Relaxed structures from a DFT study of gaseous NbBr5; name: niobium pentabromide

They can include metastable forms and fragments. An ion may have rearranged or come apart. Learned potentials proposed many of the starting structures.

The cation of NbBr5 (5 Br and 1 Nb atoms, charge +1, doublet), relaxed in ωB97X-D3(BJ):
6
pbc="F F F"
Nb 0.075 -0.211 0.053
Br -1.355 1.211 -1.492
Br 0.248 2.292 0.442
Br -1.391 -1.031 1.652
Br 2.227 -0.424 0.986
Br 0.196 -1.838 -1.642

The anion of NbBr5 (5 Br and 1 Nb atoms, charge -1, doublet), relaxed in ωB97X-D3(BJ):
6
pbc="F F F"
Nb -0.036 0.003 -0.005
Br -1.061 1.131 -1.93
Br -0.046 2.183 1.297
Br -1.284 -1.089 1.809
Br 2.426 -0.049 0.129
Br 0.001 -2.18 -1.3
